Relaxed structures from a DFT study of RuO4 adsorbed on Ru(10-15) precovered with 8.9 O per nm²

They can include metastable forms and reference structures, such as a clean host or a free molecule. Learned potentials proposed many of the starting structures, and made any amorphous part.

A slab (O16Ru81), relaxed in rev-vdW-DF2 with the first 40 atoms held:
97
Lattice="12.5651 0 0 -1.1695 10.7792 0 0 0 22.5" pbc="T T F"
Ru 6.883 0.747 6
Ru 6.591 3.442 6
Ru 6.299 6.136 6
Ru 6.006 8.831 6
Ru 0.308 0.034 6.134
Ru 0.016 2.728 6.134
Ru -0.276 5.423 6.134
Ru -0.569 8.118 6.134
Ru 4.544 1.856 6.804
Ru 4.252 4.551 6.804
Ru 3.96 7.246 6.804
Ru 3.667 9.941 6.804
Ru 10.535 1.143 6.937
Ru 10.242 3.838 6.937
Ru 9.95 6.533 6.937
Ru 9.657 9.227 6.937
Ru 2.498 0.271 7.607
Ru 2.205 2.966 7.607
Ru 1.913 5.661 7.607
Ru 1.621 8.355 7.607
Ru 8.196 2.252 7.741
Ru 7.903 4.947 7.741
Ru 7.611 7.642 7.741
Ru 7.318 10.337 7.741
Ru 0.159 1.381 8.411
Ru -0.134 4.075 8.411
Ru -0.426 6.77 8.411
Ru -0.718 9.465 8.411
Ru 6.149 0.667 8.544
Ru 5.857 3.362 8.544
Ru 5.564 6.057 8.544
Ru 5.272 8.752 8.544
Ru 10.385 2.49 9.214
Ru 10.092 5.185 9.214
Ru 9.8 7.88 9.214
Ru 9.508 10.574 9.214
Ru 3.81 1.777 9.348
Ru 3.518 4.471 9.348
Ru 3.225 7.166 9.348
Ru 2.933 9.861 9.348
Ru 8.345 0.913 10.02
Ru 8.051 3.585 10.021
Ru 7.727 6.285 9.986
Ru 7.459 9 10.025
Ru 1.761 0.208 10.112
Ru 1.177 5.565 10.099
Ru 0.9 8.278 10.143
Ru 1.484 2.883 10.19
Ru 5.994 2.018 10.831
Ru 5.68 4.706 10.794
Ru 5.396 7.406 10.823
Ru 5.095 10.094 10.815
Ru 11.985 1.299 10.918
Ru 11.685 4.004 10.909
Ru 11.414 6.677 10.971
Ru 11.096 9.372 10.955
Ru 3.682 3.137 11.628
Ru 3.397 5.817 11.644
Ru 3.112 8.524 11.612
Ru 3.996 0.422 11.658
Ru 9.348 5.121 11.664
Ru 9.014 7.762 11.662
Ru 8.687 10.457 11.744
Ru 9.63 2.396 11.816
Ru 1.634 1.556 12.42
Ru 1.29 4.21 12.424
Ru 0.949 7.021 12.436
Ru 0.674 9.511 12.424
Ru 7.636 0.946 12.524
Ru 6.777 8.798 12.545
Ru 7.426 3.537 12.647
Ru 7.042 6.197 12.602
Ru 11.888 2.648 13.156
Ru 11.51 5.263 13.222
Ru 11.34 8.043 13.209
Ru 10.841 10.766 13.205
O 2.832 0.248 13.264
O 2.225 5.729 13.258
Ru 5.287 1.995 13.387
Ru 5.025 4.618 13.357
Ru 4.666 7.33 13.361
Ru 4.415 10.047 13.446
O 8.693 2.292 13.61
O 9.154 10.171 13.616
O 6.311 10.235 13.857
O 7.75 5 14.042
O 7.568 7.575 14.003
O 0.617 8.265 14.016
O 0.5 1.311 14.095
O 0.271 4.079 14.146
Ru 9.225 6.436 14.068
O 4.004 8.599 14.625
O 5.029 0.63 14.678
O 4.822 3.283 14.712
O 4.518 5.932 14.654
O 10.279 7.865 14.74
O 10.442 5.181 14.756

A slab (O16Ru81), relaxed in rev-vdW-DF2 with the first 40 atoms held:
97
Lattice="12.5651 0 0 -1.1695 10.7792 0 0 0 22.5" pbc="T T F"
Ru 6.883 0.747 6
Ru 6.591 3.442 6
Ru 6.299 6.136 6
Ru 6.006 8.831 6
Ru 0.308 0.034 6.134
Ru 0.016 2.728 6.134
Ru -0.276 5.423 6.134
Ru -0.569 8.118 6.134
Ru 4.544 1.856 6.804
Ru 4.252 4.551 6.804
Ru 3.96 7.246 6.804
Ru 3.667 9.941 6.804
Ru 10.535 1.143 6.937
Ru 10.242 3.838 6.937
Ru 9.95 6.533 6.937
Ru 9.657 9.227 6.937
Ru 2.498 0.271 7.607
Ru 2.205 2.966 7.607
Ru 1.913 5.661 7.607
Ru 1.621 8.355 7.607
Ru 8.196 2.252 7.741
Ru 7.903 4.947 7.741
Ru 7.611 7.642 7.741
Ru 7.318 10.337 7.741
Ru 0.159 1.381 8.411
Ru -0.134 4.075 8.411
Ru -0.426 6.77 8.411
Ru -0.718 9.465 8.411
Ru 6.149 0.667 8.544
Ru 5.857 3.362 8.544
Ru 5.564 6.057 8.544
Ru 5.272 8.752 8.544
Ru 10.385 2.49 9.214
Ru 10.092 5.185 9.214
Ru 9.8 7.88 9.214
Ru 9.508 10.574 9.214
Ru 3.81 1.777 9.348
Ru 3.518 4.471 9.348
Ru 3.225 7.166 9.348
Ru 2.933 9.861 9.348
Ru 8.339 0.905 10.006
Ru 8.062 3.607 10.011
Ru 7.753 6.292 9.981
Ru 7.468 8.987 10.013
Ru 1.77 0.177 10.092
Ru 1.476 2.909 10.101
Ru 1.192 5.585 10.132
Ru 0.883 8.255 10.128
Ru 5.998 2.011 10.761
Ru 5.667 4.689 10.827
Ru 5.363 7.397 10.828
Ru 5.084 10.103 10.834
Ru 11.937 1.285 10.902
Ru 11.722 4.001 10.937
Ru 11.4 6.702 10.928
Ru 11.107 9.362 10.971
Ru 3.941 0.457 11.579
Ru 3.363 5.795 11.59
Ru 3.103 8.521 11.62
Ru 3.652 3.1 11.673
Ru 9.715 2.419 11.842
Ru 9.411 5.118 11.818
Ru 9.106 7.8 11.832
Ru 8.821 10.493 11.826
Ru 1.536 1.439 12.252
Ru 1.353 4.161 12.385
Ru 1.028 6.836 12.413
Ru 0.698 9.719 12.404
Ru 6.945 6.189 12.477
Ru 6.591 8.913 12.515
Ru 7.536 0.807 12.572
Ru 7.242 3.528 12.58
Ru 12.204 0.054 13.239
O 9.377 0.981 13.208
O 9.094 3.75 13.214
Ru 11.667 5.243 13.196
O 8.755 6.409 13.243
O 1.939 8.411 13.231
O 8.372 9.086 13.212
Ru 5.327 1.943 13.331
Ru 11.938 2.698 13.274
Ru 4.989 4.71 13.368
Ru 4.78 7.327 13.385
Ru 11.318 8.065 13.358
Ru 4.374 10.072 13.377
O 1.798 0.424 13.986
O 7.152 2.129 14.042
O -0.04 6.8 14.131
Ru 3.054 2.009 14.216
O 1.756 3.398 14.166
O 10.575 9.297 14.432
O 11.596 1.299 14.531
O 4.606 0.622 14.631
O 11.534 4.077 14.626
O 4.535 3.25 14.67
O 4.758 5.978 14.741
O 4.422 8.71 14.667

A slab (O16Ru81), relaxed in rev-vdW-DF2 with the first 40 atoms held:
97
Lattice="12.5651 0 0 -1.1695 10.7792 0 0 0 22.5" pbc="T T F"
Ru 6.883 0.747 6
Ru 6.591 3.442 6
Ru 6.299 6.136 6
Ru 6.006 8.831 6
Ru 0.308 0.034 6.134
Ru 0.016 2.728 6.134
Ru -0.276 5.423 6.134
Ru -0.569 8.118 6.134
Ru 4.544 1.856 6.804
Ru 4.252 4.551 6.804
Ru 3.96 7.246 6.804
Ru 3.667 9.941 6.804
Ru 10.535 1.143 6.937
Ru 10.242 3.838 6.937
Ru 9.95 6.533 6.937
Ru 9.657 9.227 6.937
Ru 2.498 0.271 7.607
Ru 2.205 2.966 7.607
Ru 1.913 5.661 7.607
Ru 1.621 8.355 7.607
Ru 8.196 2.252 7.741
Ru 7.903 4.947 7.741
Ru 7.611 7.642 7.741
Ru 7.318 10.337 7.741
Ru 0.159 1.381 8.411
Ru -0.134 4.075 8.411
Ru -0.426 6.77 8.411
Ru -0.718 9.465 8.411
Ru 6.149 0.667 8.544
Ru 5.857 3.362 8.544
Ru 5.564 6.057 8.544
Ru 5.272 8.752 8.544
Ru 10.385 2.49 9.214
Ru 10.092 5.185 9.214
Ru 9.8 7.88 9.214
Ru 9.508 10.574 9.214
Ru 3.81 1.777 9.348
Ru 3.518 4.471 9.348
Ru 3.225 7.166 9.348
Ru 2.933 9.861 9.348
Ru 8.35 0.902 10.006
Ru 8.056 3.604 10.004
Ru 7.756 6.295 9.992
Ru 7.476 8.995 10.007
Ru 1.773 0.172 10.086
Ru 1.476 2.904 10.109
Ru 1.182 5.598 10.131
Ru 0.889 8.252 10.126
Ru 5.999 2.02 10.767
Ru 5.667 4.688 10.846
Ru 5.359 7.398 10.84
Ru 5.086 10.104 10.83
Ru 11.936 1.292 10.911
Ru 11.408 6.671 10.931
Ru 11.717 3.977 10.954
Ru 11.121 9.378 10.952
Ru 3.946 0.461 11.586
Ru 3.412 5.809 11.623
Ru 3.106 8.53 11.629
Ru 3.666 3.071 11.672
Ru 9.703 2.414 11.82
Ru 9.392 5.099 11.785
Ru 9.107 7.808 11.823
Ru 8.826 10.482 11.836
Ru 1.531 1.431 12.234
Ru 1.311 4.104 12.411
Ru 0.727 9.7 12.385
Ru 6.956 6.192 12.484
Ru 0.969 6.921 12.478
Ru 6.624 8.924 12.498
Ru 7.542 0.813 12.574
Ru 7.281 3.537 12.604
O 9.395 0.989 13.201
Ru 12.001 2.716 13.244
O 9.191 3.754 13.235
Ru 11.604 5.28 13.171
O 2.301 5.611 13.248
O 8.776 6.396 13.223
Ru 11.322 8.131 13.239
O 8.405 9.084 13.236
Ru 11.076 10.672 13.249
O 1.985 8.457 13.271
Ru 5.321 1.947 13.357
Ru 5.044 4.662 13.385
Ru 4.842 7.361 13.409
Ru 4.402 10.085 13.378
O 1.781 0.318 13.966
O 7.158 2.134 14.052
Ru 3.001 1.939 14.217
O 1.438 3.131 14.228
O -0.149 6.703 14.184
O 11.598 1.355 14.411
O 4.556 0.631 14.628
O 10.845 9.26 14.62
O 4.444 3.233 14.675
O 4.878 5.979 14.722
O 4.499 8.742 14.687

A slab (O16Ru81), relaxed in rev-vdW-DF2 with the first 40 atoms held:
97
Lattice="12.5651 0 0 -1.1695 10.7792 0 0 0 22.5" pbc="T T F"
Ru 6.883 0.747 6
Ru 6.591 3.442 6
Ru 6.299 6.136 6
Ru 6.006 8.831 6
Ru 0.308 0.034 6.134
Ru 0.016 2.728 6.134
Ru -0.276 5.423 6.134
Ru -0.569 8.118 6.134
Ru 4.544 1.856 6.804
Ru 4.252 4.551 6.804
Ru 3.96 7.246 6.804
Ru 3.667 9.941 6.804
Ru 10.535 1.143 6.937
Ru 10.242 3.838 6.937
Ru 9.95 6.533 6.937
Ru 9.657 9.227 6.937
Ru 2.498 0.271 7.607
Ru 2.205 2.966 7.607
Ru 1.913 5.661 7.607
Ru 1.621 8.355 7.607
Ru 8.196 2.252 7.741
Ru 7.903 4.947 7.741
Ru 7.611 7.642 7.741
Ru 7.318 10.337 7.741
Ru 0.159 1.381 8.411
Ru -0.134 4.075 8.411
Ru -0.426 6.77 8.411
Ru -0.718 9.465 8.411
Ru 6.149 0.667 8.544
Ru 5.857 3.362 8.544
Ru 5.564 6.057 8.544
Ru 5.272 8.752 8.544
Ru 10.385 2.49 9.214
Ru 10.092 5.185 9.214
Ru 9.8 7.88 9.214
Ru 9.508 10.574 9.214
Ru 3.81 1.777 9.348
Ru 3.518 4.471 9.348
Ru 3.225 7.166 9.348
Ru 2.933 9.861 9.348
Ru 8.35 0.914 10.017
Ru 8.053 3.584 10.018
Ru 7.729 6.291 9.993
Ru 7.465 9.002 10.017
Ru 1.759 0.205 10.118
Ru 1.174 5.564 10.108
Ru 0.899 8.277 10.15
Ru 1.451 2.883 10.165
Ru 5.675 4.717 10.785
Ru 5.405 7.396 10.805
Ru 5.089 10.104 10.826
Ru 12.001 1.288 10.927
Ru 5.986 2.019 10.858
Ru 11.689 4.02 10.928
Ru 11.419 6.681 10.968
Ru 11.095 9.367 10.955
Ru 3.388 5.834 11.632
Ru 3.105 8.522 11.599
Ru 4.005 0.404 11.65
Ru 3.713 3.137 11.662
Ru 9.353 5.127 11.66
Ru 9.022 7.772 11.663
Ru 8.686 10.459 11.734
Ru 9.629 2.395 11.803
Ru 1.619 1.511 12.449
Ru 0.668 9.514 12.426
Ru 7.653 0.951 12.534
Ru 1.29 4.272 12.484
Ru 0.968 7.022 12.456
Ru 6.778 8.815 12.527
Ru 7.452 3.539 12.631
Ru 7.01 6.227 12.629
Ru 11.859 2.643 13.165
Ru 11.496 5.277 13.224
Ru 11.34 8.037 13.215
Ru 10.829 10.761 13.208
O 2.859 0.197 13.272
O 2.617 3.019 13.31
Ru 5.068 4.688 13.319
O 2.308 5.798 13.32
Ru 4.685 7.297 13.32
Ru 5.347 1.951 13.416
Ru 4.418 10.055 13.461
O 8.715 2.302 13.61
O 9.148 10.141 13.607
O 6.326 10.231 13.862
O 7.724 4.999 14.044
O 7.551 7.591 14.02
O 0.618 8.267 14.021
O 0.452 1.295 14.127
Ru 9.201 6.447 14.068
O 0.206 4.098 14.168
O 4.981 3.456 14.647
O 4.151 8.455 14.609
O 5.064 0.628 14.7
O 10.273 7.866 14.741
O 10.411 5.184 14.751

A slab (O12Ru80), relaxed in rev-vdW-DF2 with the first 40 atoms held:
92
Lattice="12.5651 0 0 -1.1695 10.7792 0 0 0 22.5" pbc="T T F"
Ru 6.883 0.747 6
Ru 6.591 3.442 6
Ru 6.299 6.136 6
Ru 6.006 8.831 6
Ru 0.308 0.034 6.134
Ru 0.016 2.728 6.134
Ru -0.276 5.423 6.134
Ru -0.569 8.118 6.134
Ru 4.544 1.856 6.804
Ru 4.252 4.551 6.804
Ru 3.96 7.246 6.804
Ru 3.667 9.941 6.804
Ru 10.535 1.143 6.937
Ru 10.242 3.838 6.937
Ru 9.95 6.533 6.937
Ru 9.657 9.227 6.937
Ru 2.498 0.271 7.607
Ru 2.205 2.966 7.607
Ru 1.913 5.661 7.607
Ru 1.621 8.355 7.607
Ru 8.196 2.252 7.741
Ru 7.903 4.947 7.741
Ru 7.611 7.642 7.741
Ru 7.318 10.337 7.741
Ru 0.159 1.381 8.411
Ru -0.134 4.075 8.411
Ru -0.426 6.77 8.411
Ru -0.718 9.465 8.411
Ru 6.149 0.667 8.544
Ru 5.857 3.362 8.544
Ru 5.564 6.057 8.544
Ru 5.272 8.752 8.544
Ru 10.385 2.49 9.214
Ru 10.092 5.185 9.214
Ru 9.8 7.88 9.214
Ru 9.508 10.574 9.214
Ru 3.81 1.777 9.348
Ru 3.518 4.471 9.348
Ru 3.225 7.166 9.348
Ru 2.933 9.861 9.348
Ru 8.346 0.914 10.007
Ru 8.051 3.612 9.991
Ru 7.775 6.305 10.018
Ru 7.463 8.98 9.999
Ru 1.76 0.215 10.135
Ru 1.176 5.551 10.109
Ru 0.918 8.275 10.139
Ru 1.443 2.881 10.178
Ru 5.971 2.003 10.843
Ru 5.679 4.727 10.805
Ru 5.409 7.38 10.801
Ru 5.087 10.1 10.825
Ru 11.972 1.27 10.939
Ru 11.683 4.01 10.918
Ru 11.4 6.695 10.924
Ru 11.097 9.386 10.907
Ru 3.114 8.527 11.601
Ru 8.739 10.49 11.644
Ru 4.006 0.392 11.658
Ru 3.683 3.123 11.662
Ru 9.341 5.151 11.719
Ru 3.398 5.825 11.666
Ru 9.587 2.419 11.799
Ru 9.021 7.833 11.761
Ru 0.999 6.982 12.418
Ru 0.696 9.481 12.425
Ru 7.674 0.937 12.541
Ru 1.544 1.47 12.503
Ru 7.355 3.49 12.479
Ru 1.248 4.259 12.53
Ru 6.998 6.238 12.486
Ru 6.743 8.866 12.48
Ru 11.447 5.329 13.109
Ru 11.344 8.041 13.135
Ru 11.78 2.643 13.153
Ru 10.778 10.651 13.216
O 2.845 0.171 13.274
O 2.576 2.989 13.309
Ru 5.156 4.709 13.335
O 2.302 5.774 13.338
Ru 4.769 7.29 13.321
Ru 5.354 1.95 13.401
O 9.666 8.997 13.528
Ru 4.455 10.054 13.479
O 8.649 2.392 13.605
O 6.399 10.196 13.874
O 0.557 8.173 14.004
O 0.297 1.27 14.144
O 0.015 4.184 14.191
O 4.248 8.439 14.626
O 5.101 0.637 14.712
O 5.115 3.476 14.665
